Relaxed structures from a DFT study of an O vacancy near the interface of orthorhombic Hf0.5Zr0.5O2(100) on amorphous SiO2

They can include metastable forms and reference structures, such as a clean host or a free molecule. Learned potentials proposed many of the starting structures, and made any amorphous part.

A periodic cell (Hf25O173Si37Zr25, charge +1, net moment 1 μB), relaxed in HSE06:
260
Lattice="11.3069 0 0 0.0483 11.343 0 0 0 25.8547" pbc="T T T"
O 11.241 10.268 0.023
O 6.78 1.067 0.11
O 2.899 6.02 0.115
O 9.341 1.857 0.203
O 4.964 7.68 0.225
O 0.375 6.779 0.285
O 7.29 8.853 0.27
O 4.936 4.149 0.395
O 2.491 10.951 0.356
Zr 2.46 1.841 0.926
Zr 9.151 4.109 0.907
Hf 1.119 4.976 0.928
Hf 3.582 9.323 1.07
Zr 11.336 8.595 1.156
Hf 5.956 2.782 1.322
Zr 4.669 5.864 1.258
Zr 6.873 10.72 1.251
Hf 10.495 0.604 1.402
Hf 8.268 7.39 1.382
O 8.83 10.736 1.729
O 4.289 1.607 1.762
O 10.945 3.7 1.815
O 6.611 6.208 1.855
O 1.884 8.459 1.9
O 0.969 1.087 2.441
O 7.729 3.326 2.392
O 2.058 3.406 2.427
O 5.385 10.088 2.404
O 9.962 7.922 2.531
O 3.26 5.588 2.649
O 8.923 5.608 2.566
O 6.526 1.03 2.704
O 4.188 7.927 2.658
O 11.07 10.227 2.665
O 0.753 6.133 2.927
O 5.339 4.014 2.999
O 7.547 8.648 2.975
O 3.061 10.732 3.003
O 9.829 1.63 3.069
Zr 4.648 0.506 3.587
Zr 0.306 2.838 3.58
Zr 7.09 5.108 3.62
Zr 2.462 7.317 3.603
Zr 9.31 9.683 3.69
Hf 5.698 8.58 3.945
Hf 7.994 1.812 3.985
Hf 3.473 4.067 3.995
Hf 10.345 6.289 3.989
Hf 1.297 10.872 3.955
O 3.545 1.977 4.441
O 10.388 4.233 4.498
O 5.868 6.519 4.479
O 1.312 8.783 4.517
O 8.145 11.098 4.494
O 0.561 1.273 5.009
O 7.352 3.551 5.033
O 9.629 8.082 5.036
O 5.108 10.333 5.004
O 2.804 5.809 5.136
O 1.723 3.548 5.205
O 8.52 5.816 5.198
O 6.233 1.287 5.292
O 3.997 8.065 5.264
O 10.766 10.365 5.251
O 9.227 2.011 5.728
O 4.72 4.253 5.708
O 0.226 6.51 5.722
O 7.018 8.814 5.655
O 2.512 11.07 5.703
Zr 0.113 8.615 6.244
Zr 6.909 10.885 6.237
Zr 2.348 1.79 6.251
Zr 9.175 4.062 6.25
Zr 4.619 6.327 6.271
Hf 10.424 0.622 6.587
Hf 5.896 2.864 6.632
Hf 1.41 5.113 6.65
Hf 8.168 7.412 6.555
Hf 3.686 9.665 6.584
O 4.183 1.707 7.148
O 6.474 6.223 7.102
O 8.732 10.826 7.136
O 11.007 3.957 7.153
O 1.955 8.548 7.171
O 0.886 1.113 7.59
O 9.933 7.936 7.627
O 5.445 10.232 7.601
O 7.681 3.42 7.684
O 3.186 5.655 7.77
O 8.823 5.669 7.806
O 11.083 10.196 7.813
O 6.586 1.153 7.927
O 2.061 3.368 7.882
O 4.312 7.969 7.855
O 7.57 8.58 8.298
O 9.837 1.713 8.405
O 5.285 3.924 8.409
O 0.81 6.231 8.39
O 3.116 10.788 8.39
Zr 7.018 5.147 8.845
Zr 9.255 9.743 8.848
Zr 4.809 0.64 8.901
Zr 0.258 2.859 8.937
Zr 2.532 7.418 8.871
Hf 10.23 6.397 9.149
Hf 1.262 10.759 9.132
Hf 5.754 8.746 9.21
Hf 8.011 1.892 9.303
Hf 3.405 4 9.378
O 5.796 6.624 9.63
O 10.328 4.329 9.749
O 1.199 8.71 9.68
O 8.287 11.24 9.907
O 3.62 1.933 9.986
O 0.68 1.131 10.109
O 9.636 8.164 10.227
O 5.273 10.482 10.167
O 7.405 3.68 10.373
O 8.442 5.966 10.368
O 10.728 10.373 10.367
O 1.657 3.467 10.508
O 2.755 5.82 10.479
O 3.931 8.192 10.501
O 6.283 1.438 10.581
O 7.016 8.911 10.941
O 4.754 4.312 11.006
O 9.275 2.214 11.124
O 11.152 6.504 11.103
Zr 4.666 6.381 11.236
O 2.273 10.697 11.216
Zr 0.078 8.658 11.418
Zr 2.225 1.52 11.457
Zr 9.165 4.295 11.454
Zr 6.78 10.934 11.633
Hf 10.107 0.447 11.685
Hf 8.236 7.534 11.829
Hf 6.063 2.997 12.014
Hf 1.273 5.67 12.096
O 6.476 6.289 12.125
O 1.779 7.796 12.21
Hf 3.303 9.288 12.366
O 11.027 4.175 12.474
O 8.53 11.118 12.505
O 0.378 1.608 12.612
O 9.855 8.238 12.877
O 3.418 1.079 12.99
O 8.833 5.801 12.993
O 11.059 10.315 12.95
O 5.008 10.36 13.021
O 6.081 1.172 13.053
O 4.551 7.488 13.093
O 2.059 3.505 13.152
O 7.595 3.743 13.182
Si 0.456 3.038 13.345
O 4.733 3.389 13.438
Si 6.084 7.101 13.545
O 7.192 8.227 13.519
Si 4.739 0.507 13.721
Si 10.315 9.317 14.02
Si 7.862 5.099 14.118
O 1.073 5.871 14.069
Si 3.389 3.678 14.203
O 2.596 9.58 14.18
O 3.429 5.238 14.61
O 6.482 5.894 14.563
O 11.212 2.922 14.806
O 0.202 8.661 14.879
O 9.143 9.737 15.046
O 4.685 0.735 15.343
Si 2.118 5.944 15.307
O 3.01 2.683 15.416
Si 1.736 8.903 15.364
O 8.663 4.998 15.51
O 2.379 7.466 15.753
O 0.214 0.561 16.038
Si 10.913 2.052 16.137
O 9.325 1.856 16.21
Si 4.163 1.966 16.305
O 9.164 7.501 16.404
O 5.281 3.14 16.508
O 1.909 5.003 16.621
Si 9.044 9.108 16.558
Si 9.305 5.919 16.697
O 1.605 9.81 16.709
O 10.844 5.532 16.812
Si 8.1 1.602 17.227
Si 0.349 10.728 17.166
O 0.222 2.972 17.299
O 7.63 9.4 17.335
O 10.297 9.822 17.324
Si 0.61 4.535 17.469
O 7.621 3.089 17.653
O 3.619 1.574 17.793
Si 6.113 3.618 17.819
O 6.159 5.206 18.132
O 8.717 5.561 18.144
O 0.504 0.217 18.538
O 8.612 0.81 18.534
Si 7.029 9.033 18.824
Si 7.389 5.895 18.978
O 5.49 2.82 19.068
O 0.773 4.662 19.062
O 7.356 7.489 19.097
O 5.433 9.123 19.173
Si 4.168 1.934 19.304
O 1.453 7.077 19.666
O 7.753 10.044 19.854
Si 8.528 0.083 19.967
O 0.71 9.511 19.955
Si 0.276 11.04 20.044
O 4.577 0.579 20.057
Si 1.25 5.595 20.269
O 3.254 2.742 20.382
O 7.461 5.253 20.444
O 10.05 11.102 20.473
Si 1.618 8.382 20.596
O 3.149 8.881 20.582
Si 4.756 8.907 20.647
O 2.667 5.175 20.887
O 7.899 1.088 21.041
O 1.04 0.537 21.133
O 5.101 4.409 21.222
Si 3.578 3.978 21.418
O 5.277 7.551 21.36
O 0.228 5.643 21.534
Si 4.699 0.269 21.651
Si 6.599 4.722 21.697
O 5.213 10.078 21.672
O 0.992 8.072 22.063
O 7.303 3.386 22.235
Si 7.25 1.787 22.317
O 3.299 0.45 22.382
O 5.732 1.25 22.408
Si 1.73 0.696 22.565
Si 0.456 6.696 22.758
O 6.5 5.837 22.866
Si 5.496 7.103 22.901
O 3.363 3.739 23.013
O 1.424 2.16 23.174
O 10.415 6.75 23.646
O 4.105 6.782 23.637
O 8.071 1.433 23.681
O 1.266 10.945 23.657
O 1.636 6.309 23.78
O 6.21 8.286 23.761
Si 2.543 2.888 24.124
Si 2.832 6.995 24.643
O 3.362 1.784 24.957
Si 7.96 1.902 25.204
Si 10.224 6.44 25.241
O 2.659 8.506 25.192
Si 1.182 11.109 25.243
Si 5.91 8.708 25.267
O 1.901 3.595 25.49
O 10.719 4.797 25.506
O 7.486 3.4 25.607
O 5.242 10.129 25.657
O 0.633 1.229 25.776
O 8.682 5.891 25.809
O 9.719 7.981 25.838

A periodic cell (Hf25O173Si37Zr25), relaxed in HSE06:
260
Lattice="11.3069 0 0 0.0483 11.343 0 0 0 25.8547" pbc="T T T"
O 9.688 7.996 0.046
O 2.879 6.006 0.143
O 11.212 10.255 0.067
O 6.741 1.081 0.182
O 4.953 7.652 0.239
O 9.311 1.903 0.288
O 0.348 6.791 0.325
O 7.27 8.852 0.273
O 4.889 4.139 0.419
O 2.462 10.937 0.384
Zr 2.415 1.844 0.948
Hf 1.097 4.979 0.946
Zr 9.114 4.139 0.97
Hf 3.566 9.307 1.066
Zr 11.298 8.597 1.223
Zr 4.644 5.851 1.3
Zr 6.836 10.703 1.282
Hf 10.462 0.613 1.441
Hf 5.912 2.796 1.379
Hf 8.226 7.408 1.425
O 4.24 1.624 1.784
O 10.913 3.727 1.848
O 8.79 10.762 1.756
O 6.585 6.214 1.883
O 1.867 8.473 1.894
O 7.69 3.341 2.446
O 2.019 3.421 2.435
O 5.322 10.103 2.403
O 0.933 1.105 2.457
O 8.886 5.625 2.603
O 9.907 7.942 2.582
O 3.203 5.601 2.657
O 4.159 7.932 2.668
O 11.028 10.246 2.701
O 6.475 1.038 2.753
O 0.708 6.172 2.939
O 5.294 4.059 3.011
O 7.49 8.708 2.972
O 3.018 10.758 3.035
O 9.797 1.645 3.106
Zr 4.592 0.523 3.618
Zr 0.261 2.863 3.618
Zr 2.425 7.342 3.623
Zr 7.059 5.132 3.666
Zr 9.271 9.71 3.737
Hf 7.954 1.83 4.029
Hf 3.432 4.096 4.022
Hf 10.313 6.315 4.029
Hf 5.653 8.609 3.97
Hf 1.26 10.898 3.988
O 3.518 2.011 4.465
O 10.357 4.261 4.528
O 5.842 6.556 4.483
O 1.265 8.814 4.51
O 8.116 11.124 4.536
O 0.521 1.3 5.027
O 5.078 10.363 5.027
O 7.309 3.578 5.067
O 2.766 5.835 5.122
O 9.582 8.113 5.067
O 1.691 3.568 5.233
O 8.485 5.841 5.231
O 6.209 1.313 5.347
O 3.961 8.098 5.272
O 10.729 10.395 5.279
O 4.699 4.285 5.712
O 0.202 6.555 5.718
O 6.981 8.845 5.669
O 2.491 11.114 5.713
O 9.187 2.049 5.756
Zr 2.318 1.818 6.286
Zr 9.119 4.101 6.306
Zr 4.584 6.363 6.288
Zr 0.086 8.649 6.277
Zr 6.867 10.907 6.291
Hf 10.375 0.653 6.615
Hf 8.13 7.449 6.598
Hf 3.66 9.702 6.615
Hf 5.868 2.901 6.667
Hf 1.374 5.156 6.662
O 6.434 6.266 7.117
O 1.932 8.596 7.139
O 4.142 1.777 7.19
O 10.954 4.014 7.177
O 8.687 10.868 7.183
O 0.836 1.159 7.591
O 9.903 7.981 7.645
O 5.414 10.264 7.648
O 7.636 3.462 7.723
O 3.154 5.689 7.693
O 11.044 10.244 7.831
O 1.996 3.422 7.939
O 8.78 5.718 7.851
O 4.279 8.01 7.872
O 6.532 1.19 7.983
O 0.769 6.302 8.339
O 7.531 8.605 8.32
O 9.787 1.79 8.422
O 5.256 3.993 8.419
O 3.081 10.855 8.37
Zr 6.95 5.247 8.917
Zr 2.512 7.462 8.883
Zr 9.235 9.764 8.887
Zr 4.757 0.668 8.959
Zr 0.19 2.91 8.954
Hf 1.235 10.849 9.148
Hf 10.222 6.444 9.184
Hf 5.716 8.735 9.288
Hf 7.946 1.957 9.353
Hf 3.435 4.067 9.352
O 5.72 6.644 9.686
O 1.228 8.799 9.658
O 10.331 4.384 9.832
O 3.557 1.999 9.998
O 8.32 11.311 9.974
O 0.664 1.245 10.099
O 9.616 8.185 10.23
O 5.195 10.502 10.233
O 2.746 5.86 10.254
O 7.322 3.738 10.413
O 8.432 6 10.412
O 10.731 10.41 10.365
O 6.213 1.487 10.624
O 1.625 3.574 10.629
O 3.906 8.237 10.55
O 7.042 8.991 10.938
O 4.678 4.344 11.043
O 11.333 6.587 11.01
O 9.177 2.246 11.146
O 2.288 10.874 11.126
Zr 4.467 6.443 11.444
Zr 0.137 8.697 11.443
Zr 2.198 1.575 11.513
Zr 9.059 4.309 11.506
Hf 9.996 0.443 11.668
Zr 6.754 10.997 11.675
Hf 8.243 7.589 11.836
Hf 1.248 5.3 11.853
Hf 5.92 3.082 12.099
O 6.392 6.424 12.151
O 1.821 8.274 12.297
Hf 3.35 9.531 12.343
O 10.887 4.021 12.517
O 0.293 1.515 12.594
O 8.467 11.157 12.591
O 3.017 5.862 12.831
O 9.904 8.211 12.874
O 10.969 10.36 12.945
O 3.477 1.022 12.979
O 8.784 5.838 13.011
O 6.094 1.302 13.12
O 5.177 10.428 13.076
O 7.456 3.849 13.224
O 4.624 7.788 13.178
O 1.926 3.302 13.273
Si 0.314 2.9 13.404
O 7.298 8.327 13.524
O 4.558 3.457 13.569
Si 6.113 7.286 13.565
Si 4.809 0.541 13.776
O 0.816 5.875 13.774
Si 10.337 9.305 14.015
Si 7.8 5.191 14.152
O 2.706 9.887 14.208
Si 2.288 6.161 14.326
Si 3.196 3.547 14.386
O 6.476 6.067 14.606
O 0.3 8.753 14.828
O 11.102 2.698 14.865
O 9.188 9.598 15.111
O 2.922 4.929 15.166
O 2.524 7.474 15.212
Si 1.863 8.961 15.211
O 4.8 0.69 15.4
O 2.937 2.408 15.507
O 8.63 4.996 15.521
O 0.344 0.279 15.972
Si 11.073 1.764 16.177
Si 4.178 1.851 16.374
O 9.504 1.615 16.534
O 9.467 7.344 16.462
O 5.183 3.126 16.572
Si 9.171 8.937 16.602
Si 9.383 5.762 16.748
O 1.745 9.568 16.733
O 10.777 4.989 17.026
Si 0.485 10.497 17.16
O 0.518 2.617 17.333
O 7.734 9.141 17.373
O 10.4 9.667 17.38
O 7.595 3.096 17.498
Si 6.107 3.573 17.824
O 3.737 1.388 17.869
Si 8.944 2.326 17.889
Si 10.867 3.721 18.073
O 6.129 5.162 18.191
O 8.675 5.537 18.184
O 0.626 0.031 18.516
O 8.545 1.1 18.858
Si 7.052 8.921 18.853
O 5.589 2.733 19.103
Si 7.36 5.828 19.053
O 5.437 8.944 19.155
O 7.401 7.412 19.296
Si 4.293 1.806 19.35
O 0.244 4.184 19.454
O 1.079 6.727 19.658
O 7.662 10.09 19.781
O 0.81 9.315 19.882
Si 8.551 0.03 20.048
Si 0.324 10.827 19.999
O 4.739 0.476 20.124
O 10.072 10.831 20.322
O 3.318 2.581 20.394
Si 0.938 5.283 20.386
O 3.125 8.304 20.363
O 7.429 5.081 20.48
Si 1.538 8.045 20.485
Si 4.687 8.621 20.577
O 2.437 4.92 20.826
O 0.981 0.348 21.149
O 4.968 4.45 21.18
O 8.071 0.825 21.343
Si 3.493 3.868 21.393
O 5.343 7.369 21.366
O 4.9 9.815 21.648
Si 4.663 0.06 21.691
Si 6.485 4.582 21.695
O 0.089 5.448 21.755
O 0.962 7.898 21.997
O 7.041 3.155 22.175
O 3.261 0.408 22.355
Si 7.209 1.582 22.436
O 5.783 0.842 22.55
Si 1.688 0.605 22.565
Si 0.406 6.618 22.835
O 6.458 5.66 22.91
Si 5.501 6.973 22.929
O 3.314 3.657 22.998
O 1.371 2.085 23.142
O 4.085 6.711 23.642
O 10.38 6.804 23.717
O 1.247 10.886 23.696
O 8.064 1.451 23.804
O 1.609 6.274 23.839
O 6.217 8.169 23.78
Si 2.469 2.833 24.117
Si 2.829 6.965 24.664
O 3.289 1.742 24.96
O 2.678 8.486 25.178
Si 7.925 1.929 25.308
Si 10.188 6.46 25.301
Si 5.898 8.67 25.266
Si 1.151 11.089 25.28
O 1.843 3.579 25.473
O 10.679 4.815 25.542
O 5.227 10.098 25.633
O 7.438 3.426 25.679
O 0.591 1.213 25.788
O 8.644 5.911 25.85
